Relaxed structures from a DFT study of an O vacancy in amorphous InGaZnO4 (cooled at 3 K/ps)

They can include metastable forms and reference structures, such as a clean host or a free molecule. Learned potentials proposed many of the starting structures, and made any amorphous part.

A periodic cell (Ga24In24O95Zn24, charge +2), relaxed in HSE06:
167
Lattice="12.9457 0 0 0 12.9457 0 0 0 12.9457" pbc="T T T"
O 2.95 2.935 0.033
O 9.981 4.498 0.023
O 2.359 6.237 0.07
Zn 3.371 7.894 0.084
In 11.178 8.324 0.086
Zn 1.061 2.391 0.205
O 5.239 7.89 0.339
O 12.496 6.628 0.509
O 8.102 12.935 0.507
Ga 4.533 12.462 0.61
In 2.263 10.372 0.8
O 5.167 4.392 0.919
O 9.53 7.448 0.852
Ga 9.78 0.592 1.002
Ga 12.096 4.808 0.952
Zn 12.412 11.521 1.04
Zn 7.294 1.683 1.21
O 12.133 9.583 1.338
O 7.681 9.996 1.378
In 4.302 2.469 1.643
In 6.303 5.994 1.562
Zn 5.806 9.389 1.606
O 4.304 10.761 1.583
Ga 9.46 3.819 1.702
O 10.909 12.404 1.822
O 2.428 8.547 1.929
O 3.804 0.465 2.037
O 0.919 1.907 2.047
In 1.225 6.763 1.972
Ga 8.653 8.566 1.981
O 1.201 11.628 2.026
O 0.654 4.805 2.124
O 9.22 1.999 2.203
O 7.908 4.64 2.15
O 11.015 4.393 2.414
O 7.107 7.689 2.426
Zn 1.958 0.428 2.595
O 6.114 1.979 2.645
Ga 1.262 3.373 3.059
O 3.02 6.294 3.128
Ga 11.855 9.152 3.085
O 3.146 3.459 3.15
O 9.937 9.063 3.278
O 12.802 7.618 3.388
Ga 3.3 8.082 3.526
O 5.694 5.697 3.648
O 4.939 8.877 3.568
Zn 4.519 10.871 3.599
Zn 11.049 12.129 3.679
Ga 3.98 4.944 3.877
Ga 5.918 0.827 4.045
Zn 1.09 11.263 4.014
O 12.232 10.639 4.079
In 7.721 4.779 4.183
Zn 9.315 1.723 4.254
Zn 11.444 4.357 4.301
O 5.95 11.961 4.261
In 6.523 7.728 4.449
O 1.361 0.244 4.582
O 0.176 3.335 4.574
O 8.463 6.668 4.614
O 2.917 10.923 4.76
O 9.515 3.608 4.87
Ga 9.35 9.667 4.923
O 11.071 0.751 4.969
O 7.583 1.027 5.035
O 4.386 1.311 4.979
O 2.315 8.047 5.034
O 9.472 11.521 5.004
O 7.53 9.506 5.239
In 0.374 7.144 5.334
O 11.423 5.981 5.446
Zn 7.453 11.77 5.491
In 0.212 1.617 5.66
O 3.958 4.449 5.661
O 6.808 4.107 5.825
Ga 9.799 6.776 5.845
In 3.071 12.797 5.873
Ga 3.926 2.677 6.159
O 10.015 8.58 6.247
Ga 10.459 12.511 6.297
Zn 6.969 2.25 6.407
O 6.128 7.305 6.438
In 2.169 9.572 6.405
O 0.226 8.809 6.528
Ga 9.482 3.84 6.742
O 2.353 1.863 6.751
In 5.51 5.371 6.823
O 0.886 5.775 6.817
O 11.47 11.238 7.124
O 9.181 5.619 7.188
O 1.865 11.48 7.2
O 11.214 3.564 7.266
In 7.24 8.991 7.278
O 5.289 2.441 7.425
Zn 12.049 5.302 7.371
O 7.771 11.292 7.477
O 4.41 12.661 7.585
O 9.85 0.514 7.725
O 12.851 1.08 7.674
O 8.335 2.795 7.71
In 11.536 9.164 7.7
O 3.1 8.331 7.821
In 2.153 6.473 8.184
Zn 11.115 1.931 8.34
O 3.962 5.507 8.294
O 11.395 7.079 8.29
O 5.622 9.734 8.262
Zn 6.046 11.607 8.325
In 0.055 11.97 8.344
Zn 3.12 11.699 8.727
Ga 4.979 1.203 8.816
In 1.673 1.87 8.806
O 6.53 5.079 8.815
O 8.072 8.041 8.881
In 9.352 11.912 9.019
Ga 7.344 3.365 9.131
In 8.481 6.064 9.074
Ga 4.373 8.73 9.066
O 10.093 9.876 9.281
O 0.122 10.03 9.271
O 0.996 3.629 9.478
O 1.648 12.68 9.632
O 3.524 1.831 9.719
Ga 4.948 5.546 9.799
O 6.438 2.002 9.858
O 3.474 10.151 9.939
O 11.384 12.373 9.918
O 5.446 12.587 9.904
O 1.848 7.275 10.022
Ga 11.369 6.983 10.07
O 11.216 2.613 10.208
O 8.609 4.256 10.173
O 5.097 7.392 10.269
Zn 1.656 9.244 10.254
Ga 8.946 8.851 10.402
Ga 12.636 3.769 10.687
O 12.323 5.589 10.668
O 9.606 7.024 10.743
O 8.245 12.137 10.743
In 11.671 10.468 10.822
Zn 4.555 11.265 11.086
Zn 11.758 0.848 11.2
O 4.743 4.413 11.184
O 12.151 8.273 11.178
In 6.782 0.57 11.431
O 7.388 9.08 11.406
Zn 3.963 2.311 11.462
In 9.581 3.014 11.55
Ga 1.452 12.553 11.486
O 0.663 1.219 11.676
In 0.827 6.783 11.707
Ga 6.256 7.698 11.746
O 9.94 9.834 11.94
O 0.143 11.382 12.141
Zn 6.388 4.073 12.239
O 1.996 8.979 12.212
O 7.05 6.077 12.343
O 3.015 11.98 12.347
O 7.64 2.618 12.413
O 5.864 11.61 12.447
O 10.475 1.406 12.505
O 12.763 3.754 12.544
Zn 9.001 6.118 12.49
In 7.99 10.932 12.522
O 5.173 1.242 12.722
Zn 3.518 4.78 12.795

A periodic cell (Ga24In24O95Zn24, charge +2), relaxed in r2SCAN:
167
Lattice="12.9457 0 0 0 12.9457 0 0 0 12.9457" pbc="T T T"
Zn 1.213 2.404 0.113
O 8.066 2.973 0.088
O 2.372 6.231 0.088
Zn 3.352 7.957 0.062
In 11.261 8.337 0.132
O 8.183 0.025 0.303
O 5.227 7.907 0.328
O 12.487 6.613 0.457
Ga 4.272 12.429 0.633
O 9.517 7.493 0.727
In 1.708 10.293 0.662
O 5.225 4.322 0.779
Ga 11.988 4.776 0.889
Zn 12.123 11.479 0.924
Ga 9.824 0.653 1.058
Zn 7.295 1.563 1.278
O 12.417 9.528 1.366
O 7.749 10.04 1.369
Ga 9.276 3.734 1.466
In 6.298 5.979 1.5
O 4.658 10.885 1.538
Zn 5.879 9.37 1.61
In 4.251 2.529 1.739
O 2.403 8.644 1.848
O 0.921 2.005 1.949
In 1.195 6.77 1.906
Ga 8.68 8.547 1.944
O 10.747 12.296 1.892
O 3.656 0.544 2.02
O 0.993 11.691 2.023
O 7.964 4.809 2.157
O 0.475 4.871 2.211
O 9.141 1.885 2.316
O 10.878 4.18 2.301
O 7.092 7.731 2.359
Zn 1.798 0.445 2.531
O 6.062 1.931 2.643
Ga 1.168 3.424 3.048
O 3.007 6.373 3.026
Ga 11.899 9.169 3.103
O 3.073 3.559 3.154
O 9.975 9.079 3.215
O 12.774 7.595 3.363
Ga 3.265 8.167 3.444
O 4.917 8.926 3.522
Zn 4.55 10.928 3.526
O 5.655 5.724 3.569
Zn 11.058 12.111 3.729
Ga 3.931 5.057 3.865
Zn 1.061 11.288 3.97
Ga 5.884 0.865 4.123
Zn 11.339 4.342 4.159
In 7.759 4.787 4.171
O 12.223 10.606 4.178
Zn 9.276 1.7 4.287
In 6.473 7.709 4.387
O 5.878 12.007 4.389
O 1.277 0.282 4.557
O 0.083 3.341 4.557
O 8.437 6.712 4.6
O 2.905 10.966 4.678
O 9.474 3.572 4.925
Ga 9.329 9.657 4.872
O 11.039 0.728 5.008
O 4.301 1.384 4.967
O 2.28 8.062 4.957
O 9.431 11.519 4.969
O 7.523 1.072 5.121
O 7.5 9.505 5.147
In 0.348 7.08 5.281
O 11.382 5.925 5.388
Zn 7.432 11.802 5.53
In 0.086 1.627 5.655
O 6.686 4.128 5.724
O 3.842 4.578 5.651
Ga 9.784 6.772 5.829
In 2.99 12.829 5.83
Ga 3.772 2.788 6.069
O 10.081 8.58 6.16
In 2.194 9.6 6.325
Ga 10.373 12.463 6.313
Zn 6.879 2.347 6.443
O 5.977 7.344 6.37
O 0.349 8.626 6.685
O 2.267 1.908 6.763
Ga 9.45 3.793 6.791
O 0.873 5.684 6.751
In 5.469 5.366 6.859
O 9.153 5.589 7.134
O 11.405 11.186 7.119
In 7.065 9.053 7.173
O 1.801 11.487 7.15
O 11.18 3.526 7.34
Zn 12.004 5.284 7.311
O 5.136 2.632 7.372
O 7.84 11.265 7.435
O 4.246 12.686 7.623
O 9.808 0.541 7.704
O 12.78 1.044 7.693
O 3.27 8.392 7.702
In 11.537 9.124 7.67
O 8.172 2.889 7.777
In 2.082 6.701 7.994
O 11.349 7.053 8.22
O 5.615 9.941 8.326
In 0.005 11.922 8.307
Zn 11.047 1.892 8.419
O 3.771 5.446 8.369
Ga 4.798 1.271 8.546
Zn 6.21 11.723 8.46
O 7.958 7.974 8.661
Zn 3.087 11.599 8.733
In 1.559 1.681 8.815
O 6.407 5.292 8.791
In 8.368 5.948 9.005
Ga 4.325 8.954 9.121
In 9.292 12.06 9.125
O 0.049 10.002 9.224
O 6.201 0.438 9.347
O 10.029 9.892 9.404
Ga 7.672 2.883 9.535
O 1.223 3.587 9.537
O 1.624 12.638 9.621
O 3.531 1.996 9.693
Zn 3.084 4.007 9.651
Ga 4.971 5.882 9.762
O 1.823 7.282 9.916
O 3.272 10.185 9.95
O 11.352 12.395 9.943
Ga 11.313 6.952 10.013
Ga 8.761 8.757 10.094
O 11.44 2.605 10.218
Zn 1.6 9.229 10.192
O 8.722 1.512 10.311
O 8.637 4.312 10.276
O 5.122 7.652 10.288
O 12.39 5.591 10.504
O 9.53 7.029 10.593
Ga 12.754 3.811 10.7
O 7.983 11.674 10.698
O 6.256 2.698 10.794
In 11.659 10.445 10.806
O 4.263 4.758 10.991
O 12.051 8.251 11.132
Zn 11.811 0.825 11.243
In 7.105 0.582 11.315
Zn 4.405 2.084 11.483
In 9.744 2.952 11.546
O 7.603 9.005 11.496
Ga 1.493 12.539 11.498
O 0.748 1.245 11.586
In 0.846 6.779 11.659
Ga 6.299 7.757 11.779
O 1.809 8.804 12.149
O 0.17 11.352 12.148
Zn 6.574 4.051 12.181
O 7.047 6.073 12.277
Zn 9.041 6.113 12.355
O 0.086 3.897 12.518
O 10.401 10.263 12.468
O 2.822 11.874 12.548
O 5.352 0.647 12.564
In 8.408 10.856 12.578
O 10.758 1.482 12.707
O 3.173 2.784 12.843
O 10.207 4.616 12.838
Zn 3.503 4.745 12.784

A periodic cell (Ga24In24O95Zn24, charge +2), relaxed in HSE06:
167
Lattice="12.9457 0 0 0 12.9457 0 0 0 12.9457" pbc="T T T"
Zn 1.221 2.412 0.117
O 8.068 2.983 0.101
O 2.363 6.224 0.095
Zn 3.345 7.945 0.076
In 11.266 8.338 0.126
O 8.184 0.016 0.296
O 5.225 7.931 0.313
O 12.492 6.615 0.462
Ga 4.265 12.423 0.619
O 9.529 7.501 0.719
In 1.705 10.281 0.653
O 5.232 4.333 0.788
Ga 11.989 4.778 0.889
Zn 12.143 11.478 0.947
Ga 9.818 0.652 1.05
Zn 7.306 1.563 1.284
O 7.75 10.023 1.33
O 12.394 9.524 1.368
Ga 9.278 3.737 1.471
In 6.324 5.966 1.514
O 4.67 10.904 1.549
Zn 5.875 9.379 1.593
In 4.244 2.53 1.736
O 2.395 8.638 1.847
In 1.191 6.763 1.914
Ga 8.68 8.547 1.932
O 10.756 12.311 1.885
O 3.637 0.557 1.976
O 0.934 2.013 1.956
O 1.011 11.67 2.021
O 7.967 4.794 2.187
O 0.47 4.872 2.221
O 9.145 1.883 2.313
O 10.878 4.185 2.298
O 7.102 7.723 2.36
Zn 1.794 0.441 2.524
O 6.04 1.899 2.626
Ga 1.171 3.428 3.05
O 3.079 3.571 3.141
O 2.986 6.379 3.057
Ga 11.887 9.162 3.103
O 9.963 9.077 3.216
O 12.781 7.602 3.369
Ga 3.257 8.172 3.445
O 4.914 8.918 3.515
Zn 4.56 10.924 3.539
O 5.653 5.734 3.566
Zn 11.033 12.097 3.726
Ga 3.933 5.061 3.862
Zn 1.064 11.283 3.97
Ga 5.887 0.86 4.126
Zn 11.353 4.348 4.155
In 7.771 4.803 4.193
O 12.22 10.606 4.159
Zn 9.268 1.714 4.287
In 6.471 7.713 4.377
O 5.899 12.006 4.383
O 1.281 0.274 4.561
O 0.086 3.318 4.557
O 8.434 6.716 4.625
O 2.911 10.974 4.7
O 9.472 3.58 4.94
Ga 9.326 9.645 4.879
O 11.036 0.715 5.014
O 4.299 1.367 4.965
O 2.273 8.099 4.955
O 9.434 11.506 4.984
O 7.516 1.089 5.12
O 7.504 9.487 5.165
In 0.354 7.117 5.287
O 11.393 5.937 5.383
Zn 7.437 11.794 5.536
In 0.081 1.603 5.635
O 3.863 4.559 5.641
O 6.696 4.153 5.735
Ga 9.797 6.776 5.834
In 2.984 12.826 5.839
Ga 3.787 2.773 6.065
O 10.104 8.578 6.152
O 5.959 7.348 6.35
In 2.195 9.61 6.337
Ga 10.378 12.46 6.32
Zn 6.894 2.369 6.451
O 0.882 5.73 6.748
O 0.341 8.668 6.661
O 2.278 1.904 6.756
Ga 9.459 3.804 6.803
In 5.463 5.381 6.845
O 9.181 5.599 7.149
O 11.401 11.189 7.139
In 7.044 9.037 7.173
O 1.788 11.487 7.157
Zn 12.015 5.294 7.296
O 5.143 2.607 7.365
O 11.182 3.537 7.353
O 7.84 11.252 7.442
O 4.225 12.683 7.625
O 9.814 0.52 7.721
O 12.787 1.04 7.673
O 3.255 8.399 7.714
In 11.547 9.129 7.667
O 8.18 2.909 7.793
In 2.091 6.704 8.006
O 11.382 7.072 8.226
O 5.613 9.93 8.326
In 0.001 11.924 8.316
Zn 11.054 1.893 8.416
O 3.766 5.448 8.358
Ga 4.795 1.256 8.54
Zn 6.233 11.705 8.489
O 7.974 7.97 8.637
Zn 3.063 11.609 8.743
In 1.565 1.681 8.783
O 6.396 5.324 8.771
In 8.358 5.947 8.996
Ga 4.321 8.959 9.127
In 9.316 12.018 9.114
O 0.04 10.01 9.231
O 6.18 0.423 9.362
O 10.034 9.885 9.403
Ga 7.669 2.896 9.549
O 1.221 3.557 9.55
Zn 3.085 3.996 9.644
O 1.604 12.659 9.627
O 3.528 1.99 9.676
Ga 4.961 5.889 9.749
O 1.801 7.274 9.918
O 3.265 10.184 9.946
Ga 11.328 6.951 10.012
O 11.354 12.385 9.951
Ga 8.768 8.742 10.079
O 11.43 2.613 10.226
Zn 1.596 9.221 10.194
O 8.705 1.54 10.336
O 8.618 4.332 10.285
O 5.123 7.652 10.282
O 12.399 5.592 10.517
O 9.537 7.021 10.569
Ga 12.751 3.809 10.704
O 8.002 11.686 10.687
O 6.248 2.709 10.794
In 11.66 10.442 10.809
O 4.248 4.779 10.975
O 12.049 8.247 11.138
Zn 11.802 0.836 11.246
In 7.107 0.576 11.305
Zn 4.403 2.063 11.474
O 7.601 9.001 11.465
Ga 1.48 12.528 11.505
O 0.732 1.219 11.631
In 9.734 2.962 11.553
In 0.847 6.783 11.671
Ga 6.297 7.762 11.778
Zn 6.579 4.053 12.189
O 1.803 8.796 12.154
O 0.167 11.335 12.152
O 7.047 6.087 12.296
Zn 9.044 6.121 12.344
O 10.388 10.244 12.442
O 5.348 0.613 12.527
O 0.076 3.893 12.52
O 2.815 11.852 12.542
In 8.414 10.852 12.556
O 10.733 1.488 12.699
O 3.189 2.79 12.841
O 10.2 4.616 12.842
Zn 3.52 4.75 12.776

A periodic cell (Ga24In24O95Zn24, charge +2), relaxed in r2SCAN:
167
Lattice="12.9457 0 0 0 12.9457 0 0 0 12.9457" pbc="T T T"
Zn 3.481 4.83 0.033
O 5.381 1.12 0.105
O 2.338 6.287 0.098
Zn 3.375 7.943 0.097
In 11.142 8.307 0.095
Zn 1.027 2.373 0.293
O 5.233 7.879 0.346
O 8.104 12.923 0.331
O 12.468 6.627 0.478
Ga 4.572 12.416 0.699
In 2.194 10.394 0.801
Ga 9.739 0.595 0.946
O 5.153 4.373 0.91
O 9.478 7.436 0.857
Ga 12.056 4.829 0.981
Zn 12.377 11.548 1.02
Zn 7.166 1.62 1.157
O 12.118 9.597 1.327
O 7.672 10.04 1.389
In 6.286 6.015 1.521
In 4.298 2.414 1.585
Zn 5.805 9.398 1.623
O 4.295 10.739 1.623
Ga 9.414 3.788 1.652
O 10.863 12.41 1.788
O 2.401 8.589 1.939
In 1.188 6.808 1.962
Ga 8.626 8.59 1.98
O 1.139 11.658 2.043
O 3.761 0.437 2.115
O 0.858 1.922 2.125
O 7.892 4.669 2.088
O 9.159 1.97 2.16
O 0.608 4.85 2.162
O 10.953 4.381 2.406
O 7.062 7.732 2.407
Zn 1.926 0.445 2.634
O 6.127 2.061 2.707
Ga 1.252 3.419 3.081
O 3.136 3.482 3.078
O 3.025 6.313 3.068
Ga 11.819 9.19 3.083
O 9.908 9.091 3.276
O 12.759 7.65 3.377
Ga 3.284 8.092 3.527
O 5.689 5.714 3.616
O 4.915 8.896 3.605
Zn 4.506 10.885 3.624
Zn 11.018 12.169 3.65
Ga 3.98 4.953 3.824
Zn 1.044 11.277 4.021
Ga 5.886 0.86 4.053
In 7.694 4.768 4.127
O 12.181 10.668 4.104
Zn 9.262 1.722 4.218
Zn 11.406 4.368 4.279
O 5.908 11.99 4.308
In 6.507 7.74 4.453
O 1.311 0.249 4.6
O 0.159 3.417 4.592
O 8.437 6.68 4.558
O 2.874 10.935 4.74
O 9.501 3.605 4.828
O 11.063 0.791 4.942
Ga 9.318 9.719 4.918
O 4.345 1.37 4.959
O 2.297 8.02 5.041
O 9.444 11.573 4.984
O 7.571 1.023 5.054
O 7.496 9.549 5.227
In 0.346 7.135 5.316
O 11.389 6.002 5.421
In 0.175 1.67 5.644
O 3.93 4.504 5.62
Zn 7.394 11.811 5.573
O 6.811 4.133 5.805
Ga 9.756 6.802 5.801
In 3.051 12.836 5.856
Ga 3.896 2.734 6.14
O 9.986 8.603 6.231
Ga 10.437 12.556 6.268
Zn 6.925 2.267 6.381
In 2.159 9.611 6.373
O 6.125 7.34 6.465
O 0.227 8.789 6.56
O 2.268 1.978 6.671
Ga 9.46 3.842 6.699
In 5.499 5.381 6.811
O 0.848 5.77 6.835
O 9.156 5.625 7.136
O 11.211 3.584 7.234
O 11.377 11.265 7.189
O 1.842 11.506 7.207
Zn 11.974 5.358 7.348
In 7.238 9.037 7.282
O 5.268 2.534 7.407
O 7.86 11.273 7.504
O 4.316 12.785 7.559
O 9.865 0.575 7.712
O 12.837 1.105 7.695
O 8.319 2.798 7.665
In 11.512 9.148 7.704
O 3.201 8.402 7.751
In 2.165 6.596 8.097
Zn 11.091 1.974 8.332
O 3.927 5.527 8.263
O 11.334 7.057 8.293
In 0.06 11.961 8.347
O 5.739 9.818 8.45
In 1.67 1.81 8.717
Zn 3.188 11.746 8.714
Ga 4.974 1.197 8.761
O 6.505 5.092 8.829
O 8.096 8.049 8.872
In 8.481 6.066 9.043
Zn 6.526 11.511 8.954
In 9.486 11.883 8.96
Ga 7.324 3.362 9.089
Ga 4.399 8.799 9.072
O 10.144 9.828 9.306
O 0.119 10.019 9.261
O 3.513 1.858 9.616
O 1.643 12.674 9.658
O 6.475 1.939 9.776
Ga 4.909 5.612 9.773
O 3.429 10.181 9.927
O 1.36 3.434 9.982
O 1.892 7.333 9.977
O 11.393 12.366 9.958
O 5.314 12.61 9.963
O 8.646 4.236 10.085
Ga 11.368 6.927 10.079
O 11.308 2.64 10.189
Zn 1.66 9.287 10.236
O 5.076 7.434 10.26
Ga 8.963 8.824 10.403
O 8.008 11.963 10.481
O 12.455 5.564 10.553
Ga 12.705 3.753 10.779
O 9.612 6.988 10.763
In 11.7 10.437 10.85
Zn 3.131 3.022 11.014
Zn 4.468 11.24 11.142
Zn 11.776 0.862 11.2
O 4.594 4.505 11.168
O 12.135 8.244 11.172
In 6.698 0.591 11.436
O 7.404 9.036 11.412
In 9.56 3.026 11.498
Ga 1.474 12.551 11.514
In 0.859 6.846 11.679
Ga 6.235 7.685 11.732
O 0.624 1.161 11.814
O 9.925 9.844 11.948
Zn 6.257 4.016 12.18
O 1.972 8.964 12.2
O 0.202 11.313 12.165
O 7.59 2.638 12.35
O 7.001 6.04 12.289
O 10.443 1.414 12.448
O 5.833 11.506 12.436
O 3.017 11.98 12.406
Zn 8.944 6.102 12.496
In 7.942 10.898 12.472
O 12.725 3.736 12.618
O 2.893 2.968 12.931
O 9.964 4.502 12.934

A periodic cell (Ga24In24O95Zn24, charge +2), relaxed in HSE06:
167
Lattice="12.9457 0 0 0 12.9457 0 0 0 12.9457" pbc="T T T"
Zn 3.488 4.829 0.027
O 5.377 1.112 0.085
O 2.329 6.283 0.104
Zn 3.368 7.931 0.114
In 11.146 8.311 0.086
Zn 1.034 2.378 0.281
O 5.233 7.888 0.34
O 8.11 12.907 0.331
O 12.479 6.633 0.49
Ga 4.566 12.421 0.69
O 9.487 7.448 0.841
In 2.227 10.393 0.821
Ga 9.737 0.594 0.943
O 5.16 4.382 0.911
Ga 12.082 4.836 0.996
Zn 12.378 11.527 1.025
Zn 7.16 1.594 1.14
O 12.086 9.588 1.334
O 7.671 10.019 1.361
In 6.31 6 1.534
In 4.296 2.411 1.573
Zn 5.804 9.395 1.613
O 4.299 10.75 1.629
Ga 9.417 3.789 1.654
O 10.873 12.427 1.787
O 2.41 8.582 1.95
In 1.194 6.811 1.979
Ga 8.629 8.586 1.972
O 1.147 11.64 2.039
O 3.742 0.449 2.08
O 0.877 1.935 2.117
O 7.903 4.666 2.122
O 9.164 1.973 2.152
O 0.615 4.86 2.186
O 10.958 4.387 2.395
O 7.077 7.718 2.413
Zn 1.914 0.44 2.624
O 6.109 2.022 2.683
Ga 1.266 3.419 3.083
O 3.147 3.491 3.066
O 3.016 6.315 3.101
Ga 11.809 9.181 3.087
O 9.899 9.088 3.279
O 12.774 7.659 3.391
Ga 3.289 8.091 3.54
O 5.692 5.716 3.614
O 4.922 8.887 3.603
Zn 4.514 10.876 3.643
Zn 11.012 12.162 3.648
Ga 3.988 4.953 3.825
Zn 1.047 11.276 4.021
Ga 5.886 0.853 4.055
In 7.71 4.79 4.149
O 12.182 10.664 4.088
Zn 9.26 1.732 4.215
Zn 11.423 4.372 4.272
O 5.922 11.987 4.307
In 6.515 7.742 4.449
O 1.316 0.245 4.601
O 0.163 3.389 4.586
O 8.444 6.687 4.584
O 9.505 3.613 4.837
O 2.88 10.94 4.761
O 11.064 0.778 4.949
Ga 9.321 9.71 4.926
O 7.564 1.037 5.045
O 4.343 1.353 4.961
O 2.294 8.049 5.045
O 9.447 11.562 4.998
In 0.355 7.162 5.329
O 7.507 9.527 5.251
O 11.407 6.006 5.418
In 0.182 1.652 5.638
O 3.944 4.487 5.615
Zn 7.404 11.811 5.575
O 6.811 4.155 5.807
Ga 9.777 6.805 5.81
In 3.044 12.834 5.863
Ga 3.898 2.72 6.137
O 10.027 8.601 6.216
Ga 10.445 12.547 6.275
Zn 6.934 2.289 6.376
O 6.113 7.336 6.448
In 2.16 9.617 6.388
O 0.232 8.81 6.56
O 2.269 1.973 6.671
Ga 9.479 3.852 6.705
In 5.49 5.388 6.803
O 0.865 5.807 6.841
O 9.183 5.632 7.148
O 11.397 11.266 7.185
O 1.83 11.506 7.21
O 11.218 3.594 7.251
Zn 11.993 5.367 7.341
In 7.216 9.025 7.288
O 5.269 2.519 7.395
O 7.855 11.267 7.512
O 4.299 12.784 7.56
O 9.872 0.559 7.719
O 12.844 1.102 7.683
O 8.327 2.812 7.658
In 11.52 9.157 7.704
O 3.189 8.41 7.766
In 2.172 6.606 8.116
Zn 11.098 1.973 8.333
O 3.935 5.55 8.259
O 11.367 7.074 8.297
In 0.054 11.961 8.354
O 5.736 9.805 8.454
In 1.665 1.808 8.708
Zn 3.166 11.752 8.716
Ga 4.964 1.196 8.753
O 6.504 5.088 8.821
O 8.104 8.037 8.852
In 8.475 6.058 9.037
Zn 6.518 11.502 8.954
In 9.472 11.884 8.965
Ga 7.323 3.356 9.08
Ga 4.391 8.804 9.083
O 10.136 9.835 9.292
O 0.108 10.027 9.273
O 3.502 1.859 9.598
O 1.623 12.68 9.663
O 6.474 1.932 9.757
Ga 4.918 5.619 9.766
O 3.424 10.184 9.927
O 1.338 3.411 9.98
O 1.879 7.333 9.991
O 11.376 12.364 9.953
O 5.311 12.614 9.956
O 8.632 4.234 10.082
Ga 11.379 6.927 10.077
O 11.294 2.649 10.197
O 5.08 7.436 10.261
Zn 1.654 9.289 10.256
Ga 8.965 8.817 10.388
O 8 11.971 10.481
O 12.46 5.567 10.569
O 9.616 6.982 10.738
Ga 12.694 3.753 10.786
In 11.682 10.441 10.84
Zn 3.131 3.029 10.995
Zn 4.449 11.264 11.14
Zn 11.76 0.863 11.203
O 4.592 4.514 11.155
O 12.134 8.239 11.18
In 6.687 0.592 11.422
O 7.408 9.029 11.395
In 9.541 3.025 11.499
Ga 1.449 12.54 11.518
In 0.856 6.848 11.691
Ga 6.236 7.689 11.739
O 0.606 1.146 11.831
O 9.923 9.836 11.926
Zn 6.254 4.022 12.182
O 1.98 8.98 12.222
O 0.163 11.318 12.151
O 7.573 2.622 12.327
O 7.001 6.049 12.305
O 10.411 1.411 12.433
O 5.824 11.505 12.432
O 2.998 11.975 12.406
Zn 8.95 6.109 12.485
In 7.927 10.896 12.459
O 12.72 3.744 12.625
O 2.902 2.973 12.919
O 9.927 4.488 12.93
